Relaxed structures: amorphous SiO2/HfO2 with an oxide layer of 75% Tl and 25% Sn

Each slab has the added oxide between SiO2 below and HfO2 above. Learned potentials melted, quenched and relaxed it. DFT then relaxed only its middle, for up to 12 steps.

A slab (Hf24O103Si24Sn2Tl6), relaxed in r2SCAN:
159
Lattice="10.5 0 0 0 10.5 0 0 0 29" pbc="T T F"
O 6.747 2.186 5.239
O 5.884 4.93 5.153
O 7.482 9.965 5.305
O 4.007 6.961 5.437
O 6.456 7.503 5.451
O 4.28 2.982 5.601
O 2.08 8.963 5.645
O 2.395 1.121 5.721
Si 5.82 3.424 5.808
O 1.711 3.65 5.805
O 1.597 6.34 5.774
Si 5.43 6.338 5.88
Si 7.099 0.85 6.105
Si 2.645 7.499 6.127
Si 7.484 8.54 6.117
Si 2.865 2.581 6.242
O 9.919 5.189 6.224
O 8.898 7.745 6.163
Si 1.023 4.974 6.416
Si 1.762 10.338 6.476
O 0.201 0.15 6.805
O 5.765 0.5 7.005
O 8.332 1.097 7.125
Si 9.241 6.435 7.054
O 6.34 3.605 7.349
O 5.428 6.012 7.495
O 7.943 5.783 7.745
O 2.886 7.628 7.731
O 7.07 8.876 7.665
O 3.097 2.569 7.841
Si 9.657 0.679 7.935
O 2.472 10.2 7.919
O 1.308 4.886 8.018
Si 6.574 5.019 8.132
O 10.321 6.966 8.175
Si 6.027 9.979 8.255
O 10.076 2.051 8.73
Si 3.154 8.936 8.653
O 4.735 9.194 8.783
Si 0.46 5.702 9.124
O 9.514 10.265 9.291
Si 3.055 2.65 9.432
O 6.602 0.358 9.483
O 6.596 4.811 9.715
O 10.029 4.475 9.777
Si 0.015 2.914 9.98
O 3.639 1.262 10.064
O 1.613 2.91 10.091
O 3.923 3.873 10.062
O 2.475 8.848 10.096
O 1.398 6.3 10.261
Si 9.655 0.283 10.866
Si 6.799 0.927 10.984
O 7.015 2.543 11.013
O 9.99 1.883 11.144
Si 6.843 4.163 11.186
O 8.149 0.165 11.538
Si 1.855 9.213 11.545
O 0.345 9.857 11.496
Si 3.877 1.041 11.67
Si 3.926 4.046 11.694
O 5.453 0.583 11.861
O 8.061 4.914 11.911
Si 1.56 6.174 11.89
O 5.468 4.473 12.047
Tl 5.664 7.51 12.046
O 2.896 5.222 12.166
O 2.891 10.339 12.177
O 3.655 2.54 12.322
O 0.221 5.42 12.344
O 1.828 7.76 12.311
Si 9.251 5.164 13.074
O 8.966 6.585 13.817
O 9.295 3.887 14.009
O 4.847 7.233 14.118
Tl 8.158 1.982 14.704
O 1.435 6.438 14.753
Sn 3.232 6.99 15.207
O 0.733 8.957 15.311
O 2.255 1.403 15.371
Hf 10.066 7.285 15.367
Tl 1.032 3.784 15.578
Tl 6.534 5.616 15.627
Tl 5.908 9.485 15.594
Sn 1 0.182 16.12
O 8.683 8.479 16.249
O 3.601 8.608 16.275
O 4.017 5.579 16.38
O 9.81 1.194 16.486
O 9.744 5.842 16.661
Tl 4.069 2.016 16.765
O 1.959 10.34 17.908
O 7.474 0.147 18.035
O 10.228 3.451 18.048
O 7.388 6.788 18.028
O 7.725 3.427 18.099
O 2.534 3.655 18.098
O 2.088 6.906 18.05
Hf 3.294 8.727 18.23
Hf 8.508 8.744 18.183
Hf 9.052 1.687 18.344
Hf 3.52 5.379 18.317
Hf 9.039 5.164 18.377
O 4.824 9.851 18.584
O 9.887 10.125 18.779
O 4.477 7.242 19.022
O 9.794 7.397 18.965
O 5.288 4.894 19.152
O 5.239 1.896 19.447
Hf 6.244 0.187 19.628
Hf 1.177 3.43 19.581
Hf 1.1 0.166 19.749
Hf 6.469 3.369 19.692
Hf 6.298 6.769 19.658
Hf 1.004 6.852 19.747
O 10.393 1.802 19.845
O 10.438 5.119 19.85
O 7.251 8.681 19.997
O 2.089 8.743 20.09
O 2.34 1.711 20.195
O 7.74 1.703 20.172
O 7.659 5.213 20.176
O 2.429 5.257 20.172
O 1.175 3.46 21.825
O 6.426 3.46 21.818
O 1.177 6.959 21.814
O 6.428 6.96 21.812
O 1.179 10.473 21.814
O 6.43 10.47 21.816
O 3.7 3.459 22.018
O 8.951 3.464 22.021
O 3.7 6.957 22.003
O 8.951 6.965 22.009
O 3.704 10.463 22.005
O 8.954 10.467 22.012
Hf 2.584 1.71 22.304
Hf 7.836 1.714 22.306
Hf 2.583 5.208 22.303
Hf 7.836 5.213 22.301
Hf 2.588 8.711 22.291
Hf 7.838 8.715 22.299
Hf 5.171 3.458 23.401
Hf 10.419 3.463 23.407
Hf 5.168 6.958 23.391
Hf 10.42 6.963 23.396
Hf 5.17 10.46 23.396
Hf 10.423 10.464 23.399
O 1.212 1.71 23.778
O 4.02 1.706 23.83
O 6.46 1.712 23.775
O 9.272 1.713 23.835
O 1.21 5.215 23.775
O 4.021 5.213 23.827
O 6.459 5.212 23.768
O 9.27 5.218 23.829
O 1.211 8.715 23.758
O 4.021 8.708 23.817
O 6.459 8.711 23.763
O 9.272 8.714 23.827

A slab (Hf24O103Si24Sn2Tl6), relaxed in r2SCAN:
159
Lattice="10.5 0 0 0 10.5 0 0 0 29" pbc="T T F"
O 0.84 8.941 5.078
O 9.098 7.178 5.321
O 3.725 9.862 5.341
O 5.346 7.885 5.397
O 6.382 10.398 5.532
O 1.665 0.791 5.645
O 8.989 4.465 5.583
O 8.192 1.866 5.738
O 2.261 3.598 5.809
O 4.191 5.452 5.774
O 6.791 5.821 5.798
Si 2.143 9.735 5.782
Si 9.937 8.491 5.857
O 8.937 9.77 5.947
Si 5.168 9.394 5.965
Si 8.383 5.905 6.067
Si 7.77 0.373 6.246
Si 5.375 6.476 6.196
Si 1.586 2.216 6.407
Si 9.028 3.075 6.435
O 0.037 2.566 6.613
Si 2.922 4.879 6.601
O 1.899 6.135 6.84
O 2.336 8.826 7.143
O 10.449 7.977 7.312
Si 1.474 7.513 7.62
O 5.347 9.317 7.594
O 8.534 5.994 7.692
O 7.542 0.557 7.841
O 2.355 1.893 7.794
O 5.153 6.781 7.793
O 8.458 3.424 7.933
O 3.437 4.273 8.032
Si 5.214 8.133 8.708
Si 2.932 2.97 8.847
Si 8.52 4.809 8.803
O 1.587 7.304 9.226
Si 7.412 0.589 9.476
O 6.506 7.758 9.573
O 3.973 8.524 9.63
O 9.887 4.931 9.714
O 4.037 2.28 9.818
O 1.682 3.339 9.805
O 7.311 5.045 9.82
O 8.926 0.272 10.003
O 7.015 2.084 10.082
O 6.472 10.063 10.291
O 0.288 9.182 10.626
Si 1.21 7.865 10.698
Si 6.646 8.376 11.073
Si 9.377 9.742 11.148
Si 3.841 9.018 11.16
O 3.439 0.08 11.269
Si 3.882 1.624 11.304
Si 1.305 3.022 11.332
Si 10.169 5.337 11.261
Si 7.248 5.354 11.417
O 10.483 2.107 11.457
O 0.277 6.804 11.464
Si 6.68 2.483 11.621
O 2.516 8.176 11.631
O 8.215 8.677 11.554
O 6.67 6.772 11.826
O 5.223 8.715 11.945
O 6.422 4.056 11.958
O 0.827 4.429 11.976
O 8.768 5.189 12.047
O 5.281 1.782 12.107
O 2.636 2.411 12.053
O 7.946 1.995 12.548
O 9.598 10.497 12.593
Si 9.534 1.623 12.682
O 10.124 2.188 14.067
Tl 7.297 9.95 14.152
Tl 1.548 5.257 14.662
Tl 5.128 5.108 15.314
Tl 2.918 8.681 15.275
Tl 8.826 4.995 15.405
O 9.493 10.338 15.532
Tl 3.826 1.861 15.666
Sn 0.302 1.449 15.769
O 6.859 3.779 16.047
O 1.828 0.215 16.108
O 1.416 3.18 16.072
O 8.032 7.35 16.126
O 0.834 7.427 16.051
Sn 9.633 8.526 16.339
O 5.63 5.58 17.738
O 0.238 1.671 17.782
O 5.574 1.734 17.818
O 2.876 5.374 17.844
O 0.379 5.348 17.889
O 2.908 8.831 17.933
O 5.773 8.925 17.866
O 8.326 9.102 17.948
O 8.088 1.838 17.972
O 2.854 1.875 18.044
Hf 6.874 3.588 18.019
O 8.151 5.318 18.009
O 0.376 8.948 17.955
Hf 1.608 3.663 18.129
Hf 6.943 7.132 18.133
Hf 1.543 7.06 18.177
Hf 1.685 0.089 18.294
Hf 6.816 0.158 18.367
Hf 4.273 5.424 19.379
Hf 4.315 8.836 19.442
Hf 4.279 1.916 19.471
Hf 9.46 1.866 19.469
O 5.389 3.67 19.476
Hf 9.518 5.306 19.46
O 0.172 3.529 19.579
O 0.148 7.127 19.649
Hf 9.557 8.929 19.57
O 5.434 7.142 19.661
O 5.417 0.124 19.789
O 0.198 0.158 19.773
O 8.123 7.194 19.838
O 2.922 0.087 19.911
O 8.154 3.594 19.905
O 2.889 3.673 19.876
O 2.874 7.102 19.859
O 8.12 0.13 19.963
O 4.029 1.874 21.591
O 9.278 1.885 21.582
O 4.031 5.38 21.589
O 9.281 5.371 21.582
O 4.028 8.877 21.59
O 9.276 8.873 21.581
O 1.504 1.879 21.776
O 6.752 1.879 21.777
O 1.507 5.379 21.781
O 6.755 5.377 21.775
O 1.501 8.879 21.776
O 6.75 8.879 21.778
Hf 2.621 0.128 22.072
Hf 7.867 0.128 22.065
Hf 2.624 3.628 22.073
Hf 7.875 3.628 22.068
Hf 2.623 7.129 22.074
Hf 7.87 7.128 22.064
Hf 0.036 1.877 23.166
Hf 5.289 1.876 23.172
Hf 0.036 5.375 23.168
Hf 5.292 5.376 23.171
Hf 0.034 8.876 23.165
Hf 5.286 8.876 23.173
O 3.995 0.127 23.544
O 9.244 0.129 23.53
O 4 3.629 23.543
O 9.247 3.63 23.543
O 3.998 7.129 23.546
O 9.246 7.125 23.534
O 1.184 0.127 23.594
O 6.437 0.128 23.597
O 1.189 3.626 23.596
O 6.442 3.627 23.595
O 1.186 7.129 23.598
O 6.44 7.126 23.594

A slab (Hf24O103Si24Sn2Tl6), relaxed in r2SCAN:
159
Lattice="10.5 0 0 0 10.5 0 0 0 29" pbc="T T F"
O 9.739 0.756 5.116
O 1.187 9.284 5.246
O 9.006 8.667 5.444
O 8.738 3.546 5.543
O 8.251 6.157 5.528
Si 10.173 9.781 5.702
O 3.973 8.956 5.845
O 2.245 6.961 5.903
O 6.047 0.08 5.961
Si 9.345 2.083 6.027
O 5.645 2.652 6.053
O 3.972 4.904 6.052
O 6.487 8.022 6.114
Si 2.411 8.58 6.118
Si 8.047 7.609 6.241
Si 8.325 4.835 6.465
Si 5.438 9.182 6.521
O 3.032 2.526 6.571
O 0.265 2.458 6.693
Si 4.377 3.445 6.684
Si 6.451 1.424 6.765
Si 2.793 5.747 6.831
O 8.058 1.578 6.887
Si 1.647 2.975 7.325
O 1.712 4.614 7.303
O 6.914 4.845 7.312
O 10.213 9.863 7.324
O 9.506 5.06 7.577
O 2.159 9.079 7.654
O 8.411 7.379 7.85
O 3.34 6.514 8.144
O 4.755 3.789 8.245
O 0.404 7.352 8.247
O 5.422 9.258 8.164
O 5.941 1.275 8.298
Si 0.667 8.96 8.267
Si 9.608 6.411 8.476
Si 6.05 4.673 8.693
O 1.731 2.239 8.755
Si 5.787 10.432 9.188
O 5.45 5.981 9.428
Si 3.814 6.192 9.633
O 10.468 3.794 9.848
O 6.997 3.965 9.802
O 0.496 9.416 9.835
O 7.24 10.18 9.881
O 9.379 6.145 10.036
O 2.911 4.918 10.057
Si 1.028 2.602 10.169
O 4.742 10.377 10.413
O 0.113 1.365 10.571
O 3.659 7.252 10.779
Si 9.946 4.889 10.912
Tl 7.071 7.364 11.075
Si 0.08 10.361 11.103
Si 7.661 0.355 11.31
O 7.796 1.942 11.255
O 1.962 3.102 11.427
Si 7.327 3.513 11.357
Si 2.243 4.731 11.529
O 9.054 10.094 11.642
O 0.741 5.375 11.741
O 8.713 4.348 11.785
Si 4.931 9.906 11.981
O 6.231 3.812 12.435
O 4.998 8.332 12.354
O 0.981 10.37 12.438
O 6.449 10.471 12.361
Si 3.575 7.251 12.527
O 2.259 8.234 12.507
O 3.199 5.537 12.555
O 3.645 0.05 12.714
Si 2.283 9.716 13.139
Tl 6.627 5.583 14.132
O 3.824 7.209 14.201
Tl 6.107 1.596 14.65
O 2.258 9.653 14.744
O 1.317 4.123 14.935
Tl 3.535 4.495 15.059
Tl 10.046 8.844 15.287
O 5.125 9.725 15.264
O 8.687 5.062 15.72
O 7.915 10.386 15.674
Hf 10.185 3.837 15.845
Hf 3.547 8.407 15.772
Sn 6.652 8.857 16.122
O 9.534 2.063 16.221
O 8.044 7.499 16.246
Tl 1.662 1.086 16.741
O 5.195 7.375 16.656
O 2.205 7.329 16.818
Sn 8.457 0.882 17.398
O 3.707 2.309 17.63
Hf 8.447 6.002 17.552
O 6.682 1.926 17.675
O 10.426 4.613 17.713
O 3.593 9.824 17.655
O 6.709 4.718 17.757
O 9.943 10.064 17.766
O 6.587 9.861 17.897
O 3.3 5.114 18.047
Hf 4.991 0.922 18.221
Hf 1.417 6.162 18.22
Hf 5.177 6.051 18.255
O 9.999 7.146 18.31
O 7.104 7.02 18.73
O 8.759 2.182 19.06
O 1.506 2.427 19.22
Hf 3.289 3.429 19.305
Hf 6.866 3.396 19.319
O 4.723 7.597 19.441
Hf 3.169 8.949 19.434
Hf 10.337 8.93 19.36
Hf 10.336 3.421 19.494
O 1.668 7.613 19.511
Hf 6.599 8.716 19.545
O 5.08 2.267 19.721
O 8.516 4.684 19.813
O 5.141 4.771 19.884
O 1.445 4.872 19.907
O 8.461 9.588 19.926
O 1.481 10.075 19.894
O 4.966 10.115 19.917
O 3.273 8.853 21.548
O 3.263 3.601 21.555
O 6.751 3.598 21.558
O 10.238 3.6 21.552
O 6.763 8.85 21.553
O 10.253 8.851 21.55
O 3.258 0.88 21.741
O 10.254 0.879 21.744
O 6.757 0.88 21.75
O 3.261 6.128 21.751
O 6.757 6.129 21.756
O 10.255 6.126 21.75
Hf 1.506 5.02 22.035
Hf 5.008 5.015 22.044
Hf 8.503 5.014 22.041
Hf 1.507 10.269 22.028
Hf 5.009 10.265 22.032
Hf 8.504 10.265 22.034
Hf 3.255 2.351 23.136
Hf 6.753 2.352 23.143
Hf 10.25 2.352 23.135
Hf 3.264 7.606 23.136
Hf 6.761 7.605 23.143
Hf 10.259 7.603 23.137
O 5.002 3.648 23.521
O 8.496 3.649 23.519
O 1.497 3.65 23.502
O 1.514 8.903 23.5
O 5.014 8.902 23.511
O 8.509 8.901 23.513
O 1.504 1.211 23.553
O 5 1.205 23.559
O 8.505 1.206 23.561
O 1.51 6.464 23.559
O 5.008 6.46 23.567
O 8.512 6.458 23.565

A slab (Hf24O103Si24Sn2Tl6), relaxed in r2SCAN:
159
Lattice="10.5 0 0 0 10.5 0 0 0 29" pbc="T T F"
O 8.508 2.124 5.307
O 8 7.351 5.318
O 0.157 7.94 5.274
O 2.84 7.321 5.357
O 0.565 1.267 5.461
O 5.884 2.443 5.546
O 5.411 6.386 5.522
O 2.162 9.77 5.471
O 3.276 1.653 5.678
O 7.429 4.682 5.675
O 9.048 9.944 5.672
Si 9.534 1 5.94
Si 1.643 8.293 5.854
Si 9.2 8.319 5.924
Si 7.337 3.072 5.98
Si 6.974 6.236 5.993
Si 1.981 0.748 6.087
Si 3.934 6.487 6.216
O 3.195 5.057 6.441
Si 4.66 1.943 6.496
O 4.979 0.571 7.312
O 9.583 1.3 7.543
O 9.196 7.953 7.526
O 1.437 8.235 7.451
O 7.467 2.858 7.588
O 4.41 3.12 7.585
O 7.012 6.582 7.595
O 1.915 0.639 7.732
Si 3.121 4.091 7.729
O 4.149 7.168 7.658
O 1.792 3.168 7.861
O 7.395 0.229 8.158
Si 8.22 1.629 8.346
Si 5.835 0.018 8.565
Si 8.152 7.243 8.555
O 5.605 8.952 8.679
Si 1.863 1.843 8.824
O 3.175 5.016 9.043
Si 4.538 7.837 9.021
Si 1.669 8.378 9.04
O 8.986 6.009 9.249
O 3.218 8.638 9.492
O 7.652 8.188 9.73
O 0.602 1.504 9.833
O 3.128 2.045 9.794
O 8.535 2.15 9.828
O 1.223 7.024 9.772
O 0.911 9.547 9.805
O 5.652 0.664 10.056
O 4.954 6.661 10.079
Si 3.908 5.44 10.413
Si 0.142 0.15 10.659
Si 9.369 5.737 10.803
O 9.148 9.953 10.845
O 4.426 4.048 11.026
Si 8.366 8.54 11.137
Si 3.45 2.755 11.221
Si 8.203 2.912 11.226
O 8.438 4.507 11.268
O 6.629 2.721 11.427
O 0.352 5.346 11.358
Si 1.397 6.623 11.358
O 2.903 6.023 11.528
O 9.221 7.201 11.512
Si 5.82 1.33 11.558
O 2.07 3.113 11.948
O 4.301 1.679 12.06
O 0.509 0.44 12.227
O 7.33 8.533 12.344
Tl 3.521 9.254 12.308
O 9.094 2.238 12.388
O 1.283 7.8 12.415
O 6.487 0.526 12.724
Si 9.915 1.136 13.275
Sn 1.556 3.445 13.777
O 8.996 0.044 13.998
Hf 7.07 9.561 13.971
O 0.319 2.025 14.324
Tl 5.461 6.644 14.349
O 5.173 9.128 14.268
Tl 0.173 8.197 14.412
O 0.868 5.158 14.509
O 3.115 3.722 14.949
Tl 3.665 0.268 15.31
Tl 8.816 5.281 15.309
O 7.456 8.256 15.508
Sn 2.337 5.348 15.928
O 3.579 6.875 15.979
Tl 7.066 2.527 16.53
O 4.963 1.291 17.208
O 1.2 6.364 17.235
O 9.453 4.105 17.328
O 9.201 1.385 17.358
O 1.982 3.974 17.447
O 4.942 4.066 17.391
O 5.374 9.246 17.392
O 1.919 1.39 17.461
Hf 7.238 8.186 17.491
O 1.945 8.949 17.608
O 9.066 9.234 17.564
Hf 0.198 2.499 17.847
O 8.679 6.724 17.814
Hf 3.845 7.946 17.759
Hf 3.61 2.591 17.899
O 5.804 6.795 17.973
Hf 0.069 7.908 18.032
Hf 5.432 0.135 18.976
Hf 8.855 0.197 18.997
O 7.102 1.211 19.022
Hf 5.286 5.147 18.975
Hf 9.017 5.127 18.989
O 3.475 6.399 18.978
Hf 1.787 5.297 19.096
Hf 1.943 10.498 19.057
O 0.204 1.195 19.387
O 3.657 1.212 19.394
O 7.163 4.401 19.392
O 7.157 9.171 19.399
O 0.205 3.868 19.504
O 3.568 3.911 19.55
O 0.148 6.476 19.481
O 3.71 9.163 19.477
O 0.229 9.191 19.551
O 1.911 5.104 21.169
O 5.409 5.11 21.167
O 8.91 5.104 21.165
O 1.912 10.352 21.168
O 5.41 10.359 21.165
O 8.907 10.355 21.166
O 1.909 2.575 21.361
O 5.409 2.582 21.359
O 8.91 2.578 21.361
O 1.909 7.825 21.362
O 5.409 7.832 21.366
O 8.91 7.827 21.356
Hf 7.16 3.696 21.648
Hf 0.16 8.941 21.648
Hf 7.16 8.946 21.649
Hf 0.161 3.692 21.651
Hf 3.659 3.695 21.65
Hf 3.658 8.944 21.652
Hf 5.409 1.109 22.749
Hf 8.909 6.358 22.748
Hf 1.909 1.105 22.753
Hf 8.908 1.107 22.751
Hf 1.909 6.355 22.754
Hf 5.409 6.359 22.754
O 0.159 5.062 23.122
O 3.66 5.063 23.125
O 7.16 5.064 23.122
O 0.158 10.311 23.119
O 3.66 10.313 23.126
O 7.159 10.314 23.124
O 0.159 2.253 23.18
O 3.659 2.255 23.177
O 7.158 2.256 23.174
O 0.156 7.504 23.177
O 3.657 7.504 23.181
O 7.162 7.506 23.176

A slab (Hf24O103Si24Sn2Tl6), relaxed in r2SCAN:
159
Lattice="10.5 0 0 0 10.5 0 0 0 30" pbc="T T F"
O 2.934 7.616 5.467
O 2.021 5.082 5.62
O 2.283 10.496 5.835
O 10.009 3.853 5.986
O 4.697 5.555 6.025
O 1.854 2.555 6.24
O 7.084 4.106 6.241
Si 3.159 6.142 6.151
Si 2.674 8.983 6.349
Si 1.091 3.98 6.419
O 6.705 0.15 6.599
Si 2.622 1.268 6.819
O 4.266 1.364 6.807
Si 8.585 3.684 6.832
O 9.384 10.019 6.796
Si 6.032 5.204 6.915
O 4.204 9.258 6.926
Si 5.177 0.056 7.206
O 8.49 2.088 7.176
O 6.965 6.523 7.168
O 1.292 8.655 7.18
Si 8.154 0.487 7.327
O 9.471 7.399 7.399
Si 10.236 8.835 7.592
O 2.877 6.383 7.738
O 1.141 4.42 7.985
O 8.774 4.814 8.013
Si 8.352 6.4 8.031
O 2.164 1.002 8.379
O 5.543 4.683 8.389
Si 2.068 5.465 8.801
O 5.476 10.496 8.769
O 8.065 0.122 8.905
O 10.206 9.215 9.172
O 3.252 4.771 9.646
O 8.232 6.749 9.585
O 6.594 2.154 9.841
Si 4.837 5.005 9.84
Si 2.562 0.935 9.944
O 1.167 6.209 9.906
Si 5.532 1.024 10.021
Si 9.051 10.004 9.996
O 3.997 1.594 10.208
O 2.545 9.84 10.323
O 5.247 6.475 10.522
Tl 8.254 3.3 10.749
O 9.615 0.731 10.842
O 1.503 1.685 10.934
Si 8.579 7.334 11.042
O 8.374 8.938 11.009
O 5.155 4.021 11.078
O 5.77 0.007 11.28
Si 1.045 6.49 11.506
O 10.007 6.961 11.666
Si 2.275 9.303 11.828
Si 0.337 1.031 11.89
O 2.055 7.706 11.891
O 7.497 6.656 12.016
Si 5.883 6.788 12.018
O 0.963 10.078 12.401
O 1.3 5.218 12.476
O 5.601 8.253 12.636
Si 5.2 9.83 12.599
Si 4.931 4.124 12.677
O 3.569 9.761 12.708
O 10.221 1.848 13.082
O 5.426 5.635 13.066
O 5.863 2.898 13.18
O 3.452 4.035 13.304
O 5.755 0.26 13.826
Si 2.062 4.718 13.879
Tl 9.254 3.92 14.053
Si 6.005 1.8 14.386
Tl 9.076 0.216 14.647
Tl 2.81 1.252 14.592
O 1.342 3.476 14.658
O 2.071 5.981 14.864
Tl 9.274 7.518 14.971
O 7.426 2.01 15.155
O 4.983 2.172 15.557
Tl 5.74 6.718 16.072
O 0.166 1.224 16.207
O 7.716 8.107 16.519
O 0.934 8.336 16.472
Sn 1.069 2.971 16.71
O 10.253 4.649 16.709
Hf 1.341 6.311 16.767
Hf 6.453 2.454 17.115
O 2.383 4.41 17.165
Hf 1.126 10.19 17.231
O 2.457 1.331 17.315
O 5.155 8.822 17.474
O 7.915 0.438 17.643
O 5.448 4.047 17.722
O 2.96 6.737 17.831
Sn 7.042 9.193 17.985
O 5.489 1.152 18.102
O 8.173 3.044 18.158
Hf 3.809 4.805 18.541
O 0.431 6.133 18.619
O 0.257 2.881 18.678
Hf 9.379 4.731 18.694
O 7.955 6.033 18.68
O 10.383 10.423 18.716
O 2.433 9.719 18.755
Hf 3.941 8.17 18.967
Hf 3.824 0.956 19.069
Hf 8.991 1.384 19.078
O 5.031 6.421 19.201
O 3.31 2.961 19.276
O 7.043 8.488 19.883
O 4.683 9.754 20.024
Hf 6.753 6.314 20.213
Hf 1.489 3.113 20.298
O 0.207 8.271 20.337
O 2.565 4.956 20.382
O 7.838 0.676 20.509
Hf 1.05 6.555 20.525
O 2.35 1.21 20.635
Hf 0.859 10.097 20.562
O 7.716 4.298 20.715
O 10.357 4.748 20.705
O 2.966 7.787 20.701
O 10.313 1.438 20.832
O 5.15 1.469 20.9
Hf 6.192 10.135 21.423
O 5.337 5.225 21.608
Hf 6.257 3.195 21.732
O 7.799 6.618 21.952
O 5.706 8.044 22.194
O 2.179 9.853 22.192
O 1.814 3.209 22.318
O 2.033 6.468 22.332
O 10.19 9.828 22.316
Hf 3.39 1.216 22.454
Hf 8.996 1.074 22.607
O 4.439 3.035 22.607
Hf 3.333 4.829 22.632
Hf 9.029 4.896 22.572
O 10.076 6.687 22.57
Hf 3.621 8.253 22.641
O 7.178 1.88 22.764
O 9.685 2.992 22.811
O 4.617 10.177 22.879
Hf 8.692 8.196 22.977
O 7.689 9.99 22.975
O 7.12 4.409 23.352
Hf 6.247 6.273 23.431
O 4.251 6.42 23.692
Hf 0.997 9.926 23.905
Hf 0.821 3.041 24.012
Hf 0.936 6.579 24.031
O 2.209 1.258 24.117
O 10.205 1.076 24.299
O 2.202 4.684 24.34
O 2.29 8.305 24.271
O 10.226 4.867 24.352
O 7.522 7.4 24.382
O 10.263 8.337 24.456

A slab (Hf24O103Si24Sn2Tl6), relaxed in r2SCAN:
159
Lattice="10.5 0 0 0 10.5 0 0 0 29" pbc="T T F"
O 0.076 7.246 5.088
O 2.615 6.814 5.264
O 7.717 6.801 5.617
O 3.907 4.44 5.669
O 1.752 9.341 5.73
O 5.443 2.107 5.755
O 6.523 4.466 5.806
Si 1.427 7.761 5.84
O 3.986 0.092 5.914
O 5.176 6.732 5.906
Si 9.23 7.217 6.017
Si 3.738 6.014 6.096
O 6.92 10.473 6.1
Si 5.208 3.607 6.232
O 9.103 8.836 6.203
Si 5.449 0.635 6.434
Si 6.545 5.991 6.373
Si 2.524 10.424 6.662
O 1.488 1.186 6.888
Si 8.323 10.082 6.871
O 9.348 0.839 7.073
O 10.342 3.313 7.102
O 9.539 5.99 7.061
O 1.266 7.563 7.456
Si 0.108 1.765 7.582
O 3.376 6.123 7.681
O 5.057 3.62 7.848
Si 10.142 4.735 7.882
O 6.45 5.825 8.024
O 5.37 0.556 8.053
O 2.964 9.984 8.18
O 7.96 9.428 8.297
O 1.083 5.178 8.492
Si 2.001 6.512 8.452
Si 5.653 4.68 8.911
Si 4.172 0.146 9.059
O 9.068 4.421 9.061
O 0.218 1.835 9.188
O 3.622 1.438 9.818
O 6.581 3.768 9.895
O 4.523 5.269 9.913
O 2.157 7.184 9.938
Si 7.997 9.446 9.872
O 4.714 9.606 10.209
O 6.96 8.321 10.351
O 7.551 0.38 10.473
Si 9.379 4.854 10.587
O 9.465 6.442 10.568
O 9.386 9.031 10.58
Si 0.238 2.376 10.704
O 1.626 9.769 10.84
O 0.208 3.99 10.944
Si 1.824 8.257 11.162
Si 5.66 8.735 11.201
Si 3.136 1.812 11.306
O 3.396 3.403 11.343
Si 4.221 4.736 11.409
O 1.514 1.83 11.481
O 9.479 1.79 11.506
Si 6.859 3.751 11.486
Si 9.513 7.725 11.54
O 5.076 7.275 11.565
O 8.265 4.496 11.707
Si 8.059 1.11 11.823
O 6.969 2.274 12.132
O 0.54 7.69 12.077
O 5.627 4.49 12.221
O 3.334 5.642 12.417
O 2.892 8.215 12.453
O 3.764 1.127 12.574
Si 3.989 7.083 12.729
O 6.016 9.381 12.668
O 8.495 7.686 12.79
O 8.316 0.226 13.128
Tl 0.915 10.464 13.074
Sn 7.627 9.079 13.976
O 4.642 7.199 14.185
Tl 3.66 3.155 14.327
Tl 4.132 10.102 14.307
Tl 10.218 6.425 14.686
Tl 7.009 1.901 15.343
O 9.038 8.574 15.354
O 9.193 0.814 15.63
O 6.548 9.604 15.609
O 2.359 5.644 15.748
O 1.576 3.05 15.949
Sn 4.141 6.431 15.923
O 5.333 4.871 16.222
Hf 10.344 2.195 16.409
O 9.016 3.648 16.55
O 4.391 8.12 16.895
Tl 2.059 9.537 16.991
Hf 8.969 9.657 17.049
Hf 2.012 4.465 17.391
Hf 5.769 9.431 17.554
O 4.272 0.33 17.77
O 7.388 0.389 17.831
O 10.455 0.692 17.782
O 0.384 5.737 17.894
O 7.538 8.294 17.922
O 3.673 5.827 17.982
Hf 5.339 4.529 18.181
O 7.295 5.379 18.163
O 10.153 8.505 18.205
O 0.534 3.24 18.313
O 3.488 3.312 18.299
Hf 9.191 4.563 18.305
O 5.9 2.761 18.842
O 2.189 8.336 19.176
Hf 3.993 1.568 19.26
O 5.469 8.265 19.343
Hf 7.17 7.007 19.399
Hf 0.502 7.172 19.384
Hf 7.359 1.506 19.494
Hf 0.194 1.648 19.522
O 8.826 2.983 19.459
Hf 3.721 7.18 19.503
O 2.096 0.961 19.853
O 5.497 5.749 19.913
O 9.104 6.133 19.873
O 5.619 0.542 20.039
O 9.098 0.475 20.041
O 2.082 5.871 20.014
O 0.33 1.811 21.616
O 3.821 1.81 21.615
O 7.327 1.806 21.613
O 0.334 7.058 21.597
O 3.817 7.058 21.598
O 7.327 7.052 21.595
O 0.329 4.528 21.808
O 3.829 4.529 21.809
O 7.328 4.524 21.799
O 0.331 9.782 21.799
O 3.827 9.783 21.799
O 7.329 9.778 21.792
Hf 2.079 0.402 22.096
Hf 5.579 0.396 22.091
Hf 9.08 0.396 22.092
Hf 2.078 5.646 22.087
Hf 5.579 5.64 22.082
Hf 9.079 5.639 22.082
Hf 0.328 3.059 23.203
Hf 3.828 3.059 23.202
Hf 7.328 3.057 23.199
Hf 0.331 8.306 23.183
Hf 3.827 8.307 23.184
Hf 7.329 8.305 23.178
O 5.577 7.011 23.549
O 2.078 1.763 23.578
O 5.579 1.761 23.569
O 9.078 1.759 23.571
O 2.079 4.208 23.622
O 5.582 4.205 23.621
O 9.075 4.204 23.62
O 2.077 7.013 23.562
O 9.08 7.009 23.55
O 9.077 9.449 23.608
O 2.079 9.456 23.615
O 5.581 9.452 23.61
